Relaxed surfaces of CdHg3Cu2Ga2Mg2Te10 (C2)

Miller indices refer to the conventional cell with roughly a = 18.9 Å, b = 31.5 Å, c = 6.3 Å, beta = 90.0°. A slab's termination, or an adsorbate's site, needn't be the most stable one. Unless it was free, the lattice is the bulk crystal's, which may come from another functional.

A (120) slab (6 Cd, 12 Cu, 12 Ga, 18 Hg, 12 Mg and 60 Te atoms), relaxed in r2SCAN+rVV10 with the first 42 atoms held:
120
Lattice="6.3012 0 0 0.0003 49.1195 0 0 0 26.3463" pbc="T T F"
Ga 3.151 47.121 11.048
Cu 0 22.568 11.056
Te 1.372 24.734 11.243
Te 4.522 0.258 11.265
Cu 3.152 2.42 11.467
Te 4.711 4.464 11.512
Ga 6.3 26.979 11.463
Te 1.591 29.095 11.453
Hg 3.168 6.794 11.807
Hg 0.035 31.417 11.782
Te 4.711 9.169 11.869
Te 1.543 33.787 11.961
Ga 3.151 11.275 12.252
Cu 0 35.85 12.27
Te 4.732 13.372 12.616
Te 1.556 37.916 12.57
Mg 3.131 15.64 12.712
Te 4.743 17.87 12.827
Mg 6.288 40.196 12.761
Te 1.559 42.454 12.808
Hg 3.138 20.168 13.127
Hg 6.272 44.762 13.09
Te 4.93 22.342 13.219
Te 1.78 46.907 13.305
Cd 0 -0.002 13.466
Hg 3.151 24.56 13.469
Te 1.78 2.207 13.628
Te 4.933 26.776 13.713
Hg 3.134 28.945 13.797
Hg 6.266 4.349 13.854
Te 1.583 6.633 14.126
Te 4.718 31.252 14.077
Cd 6.289 8.926 14.179
Mg 3.133 33.498 14.223
Te 1.569 11.236 14.38
Te 4.746 35.754 14.356
Cu 0 13.283 14.683
Ga 3.151 37.848 14.69
Te 1.543 15.343 14.974
Te 4.723 39.949 15.05
Hg 0.029 17.711 15.147
Hg 3.164 42.314 15.121
Te 4.698 4.657 7.431
Te 5.067 9.404 7.439
Te 1.555 29.081 7.408
Te 1.859 33.921 7.609
Te 4.891 13.952 7.69
Te 1.706 38.485 7.789
Hg 3.694 7.113 8.078
Cd 0.571 31.466 8.083
Te 1.568 43.15 8.148
Hg 3.635 11.508 8.344
Te 4.726 18.523 8.252
Hg 0.455 36.159 8.475
Mg 3.542 16.038 8.719
Cd 0.427 40.768 8.746
Te 1.793 47.203 8.849
Te 4.926 22.69 8.85
Te 4.989 27.392 9.227
Te 1.827 2.788 9.276
Ga 3.61 20.588 9.314
Cu 0.492 45.103 9.308
Ga 0.049 4.71 9.407
Cu 3.135 29.191 9.357
Hg 0.517 0.407 9.639
Te 1.321 7.066 9.666
Cu 6.194 9.219 9.724
Hg 3.645 25.066 9.658
Te 4.47 31.448 9.662
Ga 3.204 33.74 9.84
Te 1.531 11.251 10.15
Cd 6.161 13.526 10.142
Mg 3.089 38.239 10.152
Te 4.674 35.927 10.272
Mg 3.036 42.849 10.419
Te 1.497 15.876 10.489
Mg 0.006 18.185 10.551
Te 4.63 40.488 10.57
Te 1.532 20.526 10.823
Te 4.739 45.016 10.767
Te 4.652 44.698 15.408
Te 1.638 20.024 15.47
Ga 0.009 22.094 15.475
Cu 3.015 46.748 15.562
Te 1.343 24.394 15.67
Te 4.518 48.834 15.656
Ga 3.175 2.024 15.892
Cu 6.156 26.475 15.95
Te 1.543 28.48 16.15
Te 4.798 4.074 16.236
Cd 0.003 30.828 16.345
Mg 3.053 6.249 16.486
Te 4.704 8.611 16.527
Te 1.584 33.235 16.541
Te 4.558 13.302 16.601
Cu 0.325 40.284 16.596
Mg 3.126 10.863 16.664
Mg 6.265 35.493 16.664
Te 1.417 37.924 16.786
Cu 3.678 19.816 16.918
Ga 0.436 44.425 16.887
Ga 3.089 15.61 17.191
Hg 3.553 24.041 17.248
Hg 0.437 48.871 17.27
Te 4.732 17.643 17.504
Te 1.559 42.189 17.532
Cu 0.552 3.984 17.702
Te 5.012 21.784 17.717
Ga 3.564 28.417 17.707
Te 1.734 46.405 17.767
Hg 0.066 12.167 18.146
Te 1.872 1.886 18.151
Te 4.9 26.336 18.193
Mg 3.723 32.84 18.163
Hg 3.248 36.604 18.199
Mg 0.497 8.264 18.259
Te 1.668 5.951 18.824
Te 4.809 30.437 18.782
Te 1.866 10.55 19.173
Te 5.106 35.012 19.212

A (120) slab (6 Cd, 12 Cu, 12 Ga, 18 Hg, 12 Mg and 60 Te atoms), relaxed in r2SCAN+rVV10 with the first 42 atoms held:
120
Lattice="6.3012 0 0 0.0003 49.1195 0 0 0 26.3463" pbc="T T F"
Ga 3.151 47.121 11.048
Cu 0 22.568 11.056
Te 1.372 24.734 11.243
Te 4.522 0.258 11.265
Cu 3.152 2.42 11.467
Te 4.711 4.464 11.512
Ga 6.3 26.979 11.463
Te 1.591 29.095 11.453
Hg 3.168 6.794 11.807
Hg 0.035 31.417 11.782
Te 4.711 9.169 11.869
Te 1.543 33.787 11.961
Ga 3.151 11.275 12.252
Cu 0 35.85 12.27
Te 4.732 13.372 12.616
Te 1.556 37.916 12.57
Mg 3.131 15.64 12.712
Te 4.743 17.87 12.827
Mg 6.288 40.196 12.761
Te 1.559 42.454 12.808
Hg 3.138 20.168 13.127
Hg 6.272 44.762 13.09
Te 4.93 22.342 13.219
Te 1.78 46.907 13.305
Cd 0 -0.002 13.466
Hg 3.151 24.56 13.469
Te 1.78 2.207 13.628
Te 4.933 26.776 13.713
Hg 3.134 28.945 13.797
Hg 6.266 4.349 13.854
Te 1.583 6.633 14.126
Te 4.718 31.252 14.077
Cd 6.289 8.926 14.179
Mg 3.133 33.498 14.223
Te 1.569 11.236 14.38
Te 4.746 35.754 14.356
Cu 0 13.283 14.683
Ga 3.151 37.848 14.69
Te 1.543 15.343 14.974
Te 4.723 39.949 15.05
Hg 0.029 17.711 15.147
Hg 3.164 42.314 15.121
Te 4.691 4.648 7.438
Te 5.065 9.402 7.436
Te 1.557 29.082 7.398
Te 1.857 33.919 7.609
Te 4.893 13.946 7.689
Te 1.705 38.484 7.789
Hg 3.693 7.111 8.075
Cd 0.565 31.464 8.084
Te 1.569 43.15 8.148
Te 4.726 18.523 8.25
Hg 3.633 11.507 8.345
Hg 0.454 36.159 8.474
Mg 3.544 16.034 8.714
Cd 0.427 40.768 8.745
Te 4.928 22.686 8.846
Te 1.794 47.204 8.846
Te 4.976 27.39 9.235
Te 1.827 2.788 9.278
Ga 3.606 20.584 9.312
Cu 0.492 45.105 9.305
Ga 0.048 4.711 9.409
Cu 3.124 29.193 9.354
Hg 0.512 0.406 9.634
Te 1.32 7.065 9.664
Cu 6.19 9.219 9.721
Hg 3.645 25.049 9.655
Te 4.468 31.447 9.662
Ga 3.201 33.739 9.84
Te 1.53 11.249 10.149
Cd 6.16 13.527 10.145
Mg 3.088 38.239 10.154
Te 4.672 35.925 10.272
Mg 3.037 42.849 10.42
Te 1.499 15.875 10.483
Mg 0.004 18.183 10.552
Te 4.631 40.488 10.57
Te 1.53 20.526 10.822
Te 4.74 45.018 10.765
Te 4.651 44.698 15.406
Te 1.641 20.026 15.468
Ga 0.012 22.093 15.474
Cu 3.016 46.749 15.561
Te 1.343 24.397 15.667
Te 4.518 48.835 15.656
Ga 3.175 2.025 15.893
Cu 6.157 26.477 15.95
Te 1.542 28.483 16.147
Te 4.798 4.075 16.235
Cd 0.006 30.833 16.346
Mg 3.056 6.253 16.486
Te 4.703 8.614 16.524
Te 1.586 33.237 16.54
Te 4.558 13.317 16.604
Cu 0.33 40.28 16.592
Mg 3.136 10.879 16.664
Mg 6.264 35.494 16.666
Te 1.418 37.925 16.784
Cu 3.681 19.817 16.92
Ga 0.435 44.425 16.886
Hg 3.555 24.039 17.241
Ga 3.036 15.612 17.256
Hg 0.438 48.873 17.27
Te 4.731 17.642 17.499
Te 1.557 42.19 17.529
Cu 0.552 3.988 17.7
Te 5.015 21.788 17.716
Ga 3.57 28.42 17.699
Te 1.733 46.405 17.765
Te 1.871 1.889 18.15
Hg 0.063 12.168 18.138
Te 4.899 26.338 18.191
Mg 3.723 32.844 18.166
Hg 3.252 36.608 18.206
Mg 0.498 8.272 18.254
Te 1.665 5.955 18.821
Te 4.809 30.44 18.779
Te 1.865 10.555 19.167
Te 5.113 35.009 19.215

A (100) slab (6 Cd, 12 Cu, 12 Ga, 18 Hg, 12 Mg and 60 Te atoms), relaxed in r2SCAN+rVV10 with the first 90 atoms held:
120
Lattice="6.3012 0 0 0 31.2785 0 0 0 36.7084" pbc="T T F"
Te 1.78 1.529 12.02
Te 4.522 29.744 12.018
Te 1.372 14.035 12.069
Te 4.932 17.239 12.067
Te 4.759 4.713 12.226
Te 1.555 7.812 12.218
Te 4.723 11.019 12.229
Te 1.59 20.244 12.24
Te 4.732 23.497 12.235
Te 1.543 26.57 12.217
Ga 3.151 3.136 13.62
Cu 0 6.265 13.62
Ga 3.151 9.404 13.62
Cu 0 12.511 13.62
Hg 3.151 15.64 13.62
Cu 0 18.762 13.62
Ga 3.151 21.881 13.62
Cu 0 25.034 13.62
Ga 3.151 28.139 13.62
Cd 0 31.275 13.62
Te 1.542 4.713 15.014
Te 4.746 7.812 15.022
Te 1.578 11.019 15.011
Te 4.711 20.244 15
Te 1.569 23.497 15.005
Te 4.758 26.57 15.023
Te 4.521 1.529 15.22
Te 4.93 14.035 15.172
Te 1.369 17.239 15.174
Te 1.78 29.744 15.222
Hg 0.035 3.067 16.728
Mg 3.132 6.274 16.677
Mg 0.014 9.412 16.658
Cd 6.289 21.871 16.658
Mg 3.17 25.015 16.693
Hg 6.272 28.212 16.739
Cu 3.149 -0.002 16.761
Hg 3.138 12.579 16.789
Ga 0.002 15.633 16.763
Hg 3.168 18.685 16.792
Te 1.591 1.334 18.308
Te 4.718 4.731 18.316
Te 1.564 7.841 18.331
Te 1.559 26.524 18.339
Te 4.701 29.936 18.311
Te 4.742 10.885 18.37
Te 1.6 14.297 18.398
Te 4.711 16.974 18.401
Te 1.583 20.37 18.393
Te 4.737 23.481 18.378
Hg 3.134 3.046 19.916
Cu 3.152 15.638 19.948
Hg 3.164 28.219 19.919
Ga 6.299 31.272 19.946
Mg 3.131 9.376 20.016
Hg 0.029 12.573 19.969
Hg 6.266 18.706 19.981
Mg 3.169 21.913 20.031
Mg 6.287 25.051 20.05
Cd 0.013 6.232 20.05
Te 4.932 1.6 21.535
Te 4.522 14.104 21.486
Te 1.78 17.168 21.488
Te 1.372 29.674 21.537
Te 1.59 4.605 21.708
Te 4.732 7.858 21.704
Te 1.543 10.931 21.686
Te 4.759 20.352 21.695
Te 1.555 23.452 21.687
Te 4.723 26.658 21.698
Hg 3.151 0 23.088
Cu 0 3.122 23.088
Ga 3.151 6.242 23.088
Cu 0 9.395 23.088
Ga 3.151 12.5 23.088
Cd 0 15.636 23.088
Ga 3.151 18.775 23.088
Cu 0 21.904 23.088
Ga 3.151 25.043 23.088
Cu 0 28.15 23.088
Te 4.711 4.605 24.468
Te 1.569 7.858 24.473
Te 4.758 10.931 24.491
Te 1.542 20.352 24.482
Te 4.746 23.452 24.49
Te 1.578 26.658 24.479
Te 1.369 1.6 24.642
Te 4.93 29.674 24.64
Te 1.779 14.104 24.69
Te 4.521 17.168 24.688
Cd 1.205 7.44 7.303
Mg 3.046 9.352 8.063
Te 5.284 0.893 8.832
Te 1.486 4.784 8.827
Te 1.737 11.538 8.906
Te 1.431 30.338 8.885
Hg 3.06 2.575 9.042
Te 5.06 7.847 9.059
Hg 3.651 13.091 10.332
Cu 3.282 0.143 10.374
Hg 6.111 3.01 10.482
Mg 3.189 6.298 10.51
Mg 0.266 9.733 10.589
Hg 0.632 28.696 10.83
Ga 5.361 14.848 11.178
Ga 0.94 30.487 25.531
Hg 5.67 13.057 25.878
Mg 6.035 25.372 26.12
Hg 0.19 18.649 26.226
Mg 3.112 21.937 26.198
Cu 3.02 15.782 26.335
Hg 2.65 28.731 26.376
Te 1.241 23.486 27.65
Hg 3.241 18.215 27.667
Te 4.871 14.699 27.824
Te 4.564 27.177 27.803
Te 1.017 16.533 27.877
Te 4.815 20.423 27.882
Mg 3.255 24.992 28.646
Cd 5.096 23.079 29.405

A (120) slab (6 Cd, 12 Cu, 12 Ga, 18 Hg, 12 Mg and 60 Te atoms), relaxed in r2SCAN+rVV10 with the first 42 atoms held:
120
Lattice="6.3012 0 0 0.0003 49.1195 0 0 0 26.3542" pbc="T T F"
Hg 0.035 11.499 11.205
Hg 3.168 35.996 11.23
Te 4.712 38.371 11.291
Te 1.543 13.869 11.383
Cu 0 15.932 11.692
Ga 3.151 40.477 11.674
Te 1.556 17.998 11.993
Te 4.733 42.574 12.038
Mg 3.132 44.842 12.134
Mg 6.288 20.279 12.184
Te 1.559 22.536 12.23
Te 4.743 47.072 12.249
Hg 3.138 0.25 12.549
Hg 6.272 24.844 12.512
Te 4.93 2.424 12.641
Te 1.78 26.989 12.727
Hg 3.151 4.642 12.891
Cd 0 29.2 12.888
Te 4.933 6.859 13.135
Te 1.781 31.409 13.051
Hg 3.134 9.027 13.219
Hg 6.267 33.551 13.276
Te 4.718 11.334 13.499
Te 1.584 35.835 13.548
Mg 3.133 13.58 13.645
Cd 6.289 38.128 13.601
Te 4.746 15.837 13.778
Te 1.569 40.438 13.802
Ga 3.151 17.931 14.112
Cu 0 42.485 14.105
Te 1.543 44.545 14.397
Te 4.723 20.031 14.472
Hg 3.164 22.396 14.543
Hg 0.03 46.913 14.569
Te 4.702 24.731 14.843
Te 1.6 0.104 14.898
Ga 0.002 2.215 14.887
Cu 3.149 26.779 14.889
Te 1.369 4.463 15.114
Te 4.521 28.942 15.088
Cu 0 6.63 15.298
Ga 3.151 31.199 15.309
Te 5.056 43.297 7.069
Te 1.884 18.608 7.171
Te 1.699 23.29 7.536
Te 4.848 47.869 7.646
Cd 0.534 20.94 8.145
Hg 3.239 41.68 8.117
Te 4.901 2.87 8.157
Hg 0.084 17.005 8.209
Te 1.875 27.321 8.206
Mg 3.709 45.464 8.172
Te 5.003 7.419 8.635
Te 1.741 31.918 8.585
Ga 3.587 0.786 8.679
Cu 0.554 25.224 8.662
Te 1.555 36.134 8.824
Te 4.726 11.569 8.852
Hg 3.546 5.159 9.106
Hg 0.436 29.457 9.082
Ga 3.11 13.613 9.189
Cu 3.674 9.392 9.432
Ga 0.442 33.895 9.469
Te 1.425 40.39 9.573
Mg 3.113 18.334 9.698
Cd 6.21 42.838 9.683
Te 4.569 15.91 9.776
Cu 0.322 38.042 9.755
Te 1.577 45.138 9.823
Te 4.705 20.576 9.896
Mg 3.061 22.948 9.899
Mg 0.037 47.498 10.024
Te 4.802 25.125 10.127
Te 1.543 0.718 10.198
Cu 6.156 2.726 10.404
Ga 3.177 27.175 10.466
Te 1.339 4.811 10.69
Te 4.518 29.486 10.698
Cu 3.015 31.571 10.794
Ga 0.003 7.109 10.876
Te 1.631 9.18 10.878
Te 4.66 33.616 10.947
Te 1.534 8.67 15.525
Te 4.735 33.305 15.598
Cd 6.28 11.027 15.827
Te 4.618 37.823 15.844
Te 1.504 13.374 15.877
Mg 3.018 35.462 15.964
Te 4.675 42.392 16.099
Mg 6.201 15.663 16.211
Te 1.532 17.93 16.21
Mg 3.085 40.081 16.214
Ga 3.207 44.585 16.514
Cu 6.194 19.969 16.632
Hg 3.649 4.134 16.693
Te 1.317 22.131 16.683
Hg 0.516 28.801 16.718
Te 4.477 46.873 16.697
Ga 0.045 24.488 16.948
Cu 3.142 0.014 17
Te 4.997 1.809 17.127
Ga 3.597 8.614 17.059
Te 1.82 26.415 17.076
Cu 0.493 33.238 17.06
Te 4.927 6.514 17.501
Te 1.787 31.128 17.503
Mg 3.547 13.162 17.653
Mg 0.353 37.566 17.669
Hg 0.464 42.163 17.899
Hg 3.654 17.7 18.003
Te 4.689 10.669 18.164
Te 1.53 35.23 18.214
Hg 3.683 22.085 18.272
Cd 0.576 46.855 18.274
Te 4.925 15.252 18.615
Te 1.682 39.804 18.557
Te 1.867 44.399 18.75
Te 5.069 19.802 18.921
Te 4.697 24.539 18.924
Te 1.567 0.114 18.954

A (120) slab (6 Cd, 12 Cu, 12 Ga, 18 Hg, 12 Mg and 60 Te atoms), relaxed in r2SCAN+rVV10 with the first 42 atoms held:
120
Lattice="6.3012 0 0 0.0003 49.1195 0 0 0 26.3542" pbc="T T F"
Hg 0.035 11.499 11.205
Hg 3.168 35.996 11.23
Te 4.712 38.371 11.291
Te 1.543 13.869 11.383
Cu 0 15.932 11.692
Ga 3.151 40.477 11.674
Te 1.556 17.998 11.993
Te 4.733 42.574 12.038
Mg 3.132 44.842 12.134
Mg 6.288 20.279 12.184
Te 1.559 22.536 12.23
Te 4.743 47.072 12.249
Hg 3.138 0.25 12.549
Hg 6.272 24.844 12.512
Te 4.93 2.424 12.641
Te 1.78 26.989 12.727
Hg 3.151 4.642 12.891
Cd 0 29.2 12.888
Te 4.933 6.859 13.135
Te 1.781 31.409 13.051
Hg 3.134 9.027 13.219
Hg 6.267 33.551 13.276
Te 4.718 11.334 13.499
Te 1.584 35.835 13.548
Mg 3.133 13.58 13.645
Cd 6.289 38.128 13.601
Te 4.746 15.837 13.778
Te 1.569 40.438 13.802
Ga 3.151 17.931 14.112
Cu 0 42.485 14.105
Te 1.543 44.545 14.397
Te 4.723 20.031 14.472
Hg 3.164 22.396 14.543
Hg 0.03 46.913 14.569
Te 4.702 24.731 14.843
Te 1.6 0.104 14.898
Ga 0.002 2.215 14.887
Cu 3.149 26.779 14.889
Te 1.369 4.463 15.114
Te 4.521 28.942 15.088
Cu 0 6.63 15.298
Ga 3.151 31.199 15.309
Te 5.063 43.297 7.065
Te 1.884 18.595 7.184
Te 1.692 23.282 7.541
Te 4.847 47.862 7.652
Cd 0.538 20.92 8.146
Hg 3.242 41.679 8.109
Te 4.902 2.866 8.16
Hg 0.094 16.983 8.23
Te 1.871 27.315 8.207
Mg 3.707 45.456 8.169
Te 5.007 7.413 8.636
Te 1.741 31.915 8.586
Ga 3.588 0.785 8.682
Cu 0.551 25.219 8.665
Te 1.553 36.133 8.827
Te 4.734 11.564 8.854
Hg 3.548 5.161 9.112
Ga 3.058 13.597 9.125
Hg 0.438 29.454 9.085
Cu 3.682 9.389 9.434
Ga 0.441 33.893 9.468
Te 1.427 40.389 9.574
Mg 3.13 18.317 9.7
Cd 6.207 42.831 9.68
Te 4.562 15.888 9.773
Cu 0.328 38.046 9.76
Te 1.577 45.129 9.823
Te 4.706 20.577 9.9
Mg 3.063 22.938 9.897
Mg 0.041 47.49 10.025
Te 4.799 25.122 10.129
Te 1.542 0.711 10.201
Cu 6.157 2.722 10.405
Ga 3.177 27.172 10.464
Te 1.34 4.806 10.692
Te 4.518 29.483 10.699
Cu 3.017 31.57 10.795
Ga 0.009 7.11 10.876
Te 1.637 9.177 10.879
Te 4.659 33.615 10.95
Te 1.532 8.67 15.527
Te 4.736 33.304 15.6
Cd 6.275 11.028 15.825
Te 4.62 37.824 15.846
Te 1.505 13.371 15.884
Mg 3.02 35.462 15.962
Te 4.674 42.393 16.1
Mg 6.202 15.661 16.205
Te 1.529 17.934 16.21
Mg 3.085 40.082 16.212
Ga 3.204 44.585 16.515
Cu 6.189 19.969 16.631
Hg 3.649 4.151 16.695
Te 1.318 22.13 16.69
Hg 0.513 28.802 16.723
Te 4.473 46.873 16.697
Ga 0.046 24.484 16.942
Cu 3.129 0.011 17.002
Te 4.982 1.811 17.118
Ga 3.591 8.618 17.06
Te 1.819 26.414 17.074
Cu 0.494 33.235 17.064
Te 4.928 6.518 17.505
Te 1.789 31.127 17.506
Mg 3.549 13.16 17.655
Mg 0.355 37.566 17.669
Hg 0.462 42.163 17.901
Hg 3.65 17.695 18
Te 4.689 10.666 18.171
Te 1.533 35.23 18.213
Hg 3.689 22.086 18.277
Cd 0.567 46.855 18.275
Te 4.927 15.255 18.614
Te 1.684 39.806 18.558
Te 1.864 44.401 18.751
Te 5.066 19.802 18.922
Te 4.686 24.551 18.913
Te 1.562 0.115 18.96

A (010) slab (3 Cd, 6 Cu, 6 Ga, 9 Hg, 6 Mg and 30 Te atoms), relaxed in r2SCAN+rVV10 with the first 30 atoms held:
60
Lattice="6.3012 0 0 0.0002 18.9366 0 0 0 29.9984" pbc="T T F"
Te 1.555 1.402 11.936
Te 4.746 17.535 11.936
Te 4.737 4.711 11.965
Te 1.569 8.084 11.981
Te 4.732 10.853 11.981
Te 1.564 14.226 11.965
Ga 3.151 0 13.527
Mg 6.287 3.038 13.535
Mg 3.17 6.396 13.499
Cu 0 9.468 13.519
Mg 3.131 12.541 13.499
Mg 0.014 15.898 13.535
Te 1.559 4.75 15.008
Te 4.743 14.187 15.008
Te 4.723 1.391 15.142
Te 4.758 8.066 15.055
Te 1.543 10.871 15.055
Te 1.578 17.546 15.142
Cu 0 0 16.634
Ga 3.151 9.468 16.623
Hg 3.164 3.169 16.703
Hg 6.272 6.349 16.696
Hg 0.029 12.587 16.696
Hg 3.138 15.768 16.703
Te 1.372 1.551 18.158
Te 1.78 7.866 18.228
Te 4.522 11.07 18.228
Te 4.93 17.385 18.158
Te 4.701 4.778 18.421
Te 1.6 14.159 18.421
Ga 3.151 0 6.701
Hg 0.006 3.147 8.444
Hg 6.296 15.789 8.444
Te 1.853 5.003 8.576
Te 4.448 13.934 8.576
Te 4.444 7.898 8.687
Cu 0 9.468 8.66
Te 1.857 11.039 8.687
Te 4.546 1.237 8.923
Te 1.755 17.699 8.923
Cd 6.295 6.496 10.273
Cd 0.006 12.441 10.273
Cu 0 0 10.437
Mg 3.056 3.206 10.388
Ga 3.151 9.468 10.359
Mg 3.245 15.73 10.388
Ga 0.065 3.226 19.742
Ga 6.237 15.71 19.742
Hg 3.151 0 19.764
Cu 3.234 6.515 19.848
Cu 3.068 12.422 19.848
Cd 0 9.468 19.892
Te 1.268 5.121 21.168
Te 5.033 13.815 21.168
Te 5.061 1.538 21.417
Te 4.098 8.383 21.42
Te 2.203 10.554 21.42
Te 1.241 17.399 21.417
Hg 3.205 3.409 21.564
Hg 3.096 15.527 21.564

A (110) slab (3 Cd, 6 Cu, 6 Ga, 9 Hg, 6 Mg and 30 Te atoms), relaxed in r2SCAN+rVV10 with the first 28 atoms held:
60
Lattice="6.3012 0 0 0.0001 18.2821 0 0 0 30.1908" pbc="T T F"
Te 1.559 3.296 11.61
Ga 3.151 12.49 11.66
Te 4.521 10.286 12.196
Mg 6.287 1.15 12.311
Cu 3.149 8.179 12.721
Te 1.555 17.216 12.882
Cu 0 15.167 13.28
Te 4.701 6.23 13.353
Te 1.543 13.117 13.669
Hg 3.164 3.927 13.84
Hg 0.035 10.821 14.282
Te 4.723 1.671 14.552
Te 1.591 8.521 14.737
Ga 3.151 17.851 14.906
Te 4.746 15.764 15.281
Ga 6.3 6.526 15.443
Mg 3.132 13.591 15.9
Te 1.372 4.335 15.977
Cu 0 2.228 16.515
Te 4.718 11.422 16.503
Te 1.578 0.231 16.932
Hg 3.134 9.152 16.999
Mg 0.014 16.285 17.509
Te 4.932 7.077 17.635
Hg 3.151 4.904 18.135
Te 1.564 14.076 18.126
Te 4.93 2.728 18.631
Cd 0.013 11.808 18.763
Te 1.393 2.858 7.114
Te 4.813 9.125 7.683
Te 1.833 16.396 8.041
Cd 0.531 0.606 8.229
Cu 3.275 10.789 8.494
Te 4.929 5.059 8.585
Ga 3.637 7.227 9.009
Mg 3.074 3 9.213
Hg 0.146 14.914 9.441
Te 1.609 12.191 9.547
Cd 0.007 9.882 9.991
Te 4.689 0.767 10.066
Mg 3.052 16.898 10.515
Te 1.698 7.673 10.677
Hg 6.157 5.417 11.064
Te 4.617 14.695 11.385
Hg 3.099 0.714 19.31
Te 1.52 9.467 19.349
Te 4.674 16.631 19.736
Cu 6.183 7.489 19.855
Te 1.328 5.407 20.247
Mg 2.939 14.574 20.496
Ga 6.259 3.165 20.897
Ga 3.565 9.794 20.879
Te 4.499 12.239 20.918
Hg 0.463 17.164 21.509
Te 1.707 1.338 21.633
Hg 3.514 5.488 21.89
Te 4.896 8.018 22.015
Cu 0.061 13.371 22.018
Te 1.609 15.029 22.854
Te 5 3.596 23.075

A (130) slab (6 Cd, 12 Cu, 12 Ga, 18 Hg, 12 Mg and 60 Te atoms), relaxed in r2SCAN+rVV10 with the first 63 atoms held:
120
Lattice="6.3012 0 0 0.0003 32.4257 0 0 0 32.4008" pbc="T T F"
Ga 3.151 21.124 11.518
Cd 0.013 13.961 11.841
Te 1.78 30.282 11.842
Hg 3.168 6.985 12.045
Te 4.723 23.121 12.262
Cd 0 -0.002 12.411
Te 1.564 16.244 12.422
Te 4.711 9.307 12.547
Hg 3.164 25.432 12.772
Te 1.78 2.139 12.981
Mg 0.014 18.466 12.991
Ga 3.151 11.305 13.315
Te 4.702 27.67 13.501
Hg 6.266 4.201 13.602
Te 1.578 20.685 13.604
Cu 3.149 29.674 13.927
Te 4.732 13.297 14.063
Cu 0 22.623 14.24
Te 1.583 6.395 14.293
Te 4.521 31.761 14.525
Mg 3.131 15.508 14.578
Cd 6.289 8.638 14.772
Te 1.372 24.717 14.827
Te 4.743 17.678 15.107
Ga 3.151 1.512 15.161
Te 1.569 10.871 15.399
Ga 6.3 26.882 15.459
Hg 3.138 19.88 15.829
Te 1.591 28.963 15.844
Te 4.759 3.494 15.87
Cu 0 12.826 16.077
Te 4.93 21.998 16.323
Mg 3.169 5.704 16.435
Hg 0.035 31.183 16.599
Te 1.543 14.795 16.747
Te 4.737 7.908 17.011
Hg 3.151 24.132 16.981
Te 1.542 1.052 17.215
Hg 0.029 17.09 17.357
Mg 3.17 10.125 17.542
Te 4.933 26.264 17.633
Cu 0 3.022 17.902
Te 4.758 12.338 18.1
Te 1.6 19.299 18.109
Hg 3.134 28.379 18.119
Ga 0.002 21.375 18.491
Te 1.555 4.996 18.582
Ga 3.151 14.323 18.797
Te 4.718 30.594 18.823
Te 1.369 23.542 19.131
Mg 6.287 7.201 19.193
Mg 3.132 0.348 19.384
Te 4.522 16.5 19.43
Te 1.559 9.41 19.658
Cu 0 25.637 19.716
Te 4.746 2.54 19.934
Cu 3.152 18.588 20.031
Te 1.59 27.561 20.349
Hg 6.272 11.626 20.365
Te 4.711 20.587 20.455
Ga 3.151 4.535 20.651
Te 1.78 13.693 20.975
Cd 0.013 29.799 20.974
Te 4.962 5.674 7.187
Te 1.704 31.389 7.5
Te 4.895 24.586 7.783
Te 1.797 17.806 7.88
Te 5.164 10.152 8.065
Hg 3.641 7.718 8.358
Hg 0.011 16.01 8.556
Hg 0.538 1.135 8.675
Te 4.873 29.233 8.749
Te 1.849 3.518 8.793
Mg 3.699 26.837 8.766
Ga 0.054 5.323 9.292
Cu 0.447 19.315 9.338
Hg 3.357 11.43 9.435
Te 1.665 21.618 9.385
Ga 3.099 31.05 9.574
Te 4.476 14.48 9.663
Mg 3.193 23.849 9.709
Te 1.349 7.607 9.989
Mg 0.028 23.814 9.994
Mg 3.09 16.874 10.19
Te 4.554 0.719 10.323
Cu 6.118 9.653 10.392
Te 1.608 26.086 10.473
Te 4.721 19.099 10.799
Cu 3.127 2.806 10.868
Hg 5.983 28.616 11.172
Te 1.435 11.605 11.282
Te 4.74 4.747 11.371
Hg 2.87 22.478 21.32
Te 4.581 6.635 21.356
Cd 6.205 15.715 21.629
Te 4.626 25.027 21.564
Te 1.577 32.151 21.648
Te 1.602 17.987 21.976
Hg 2.981 9.034 22.094
Mg 6.277 1.946 22.173
Ga 3.122 26.972 22.412
Te 4.625 11.218 22.61
Te 1.371 4.344 22.709
Cu 0.188 6.675 22.926
Hg 6.244 20.081 23.036
Cu 3.122 13.301 23.15
Te 4.591 29.143 23.151
Cd 0.367 24.471 23.34
Mg 3.668 31.683 23.317
Ga 3.549 17.458 23.633
Te 1.716 22.147 23.782
Hg 3.243 2.88 23.912
Te 4.681 15.181 23.911
Ga 0.442 10.743 24.063
Cu 0.203 27.984 24.056
Te 1.386 8.319 24.311
Te 5.122 1.153 24.661
Te 1.94 26.455 24.675
Te 4.351 19.465 24.919
Te 1.499 12.731 25.039
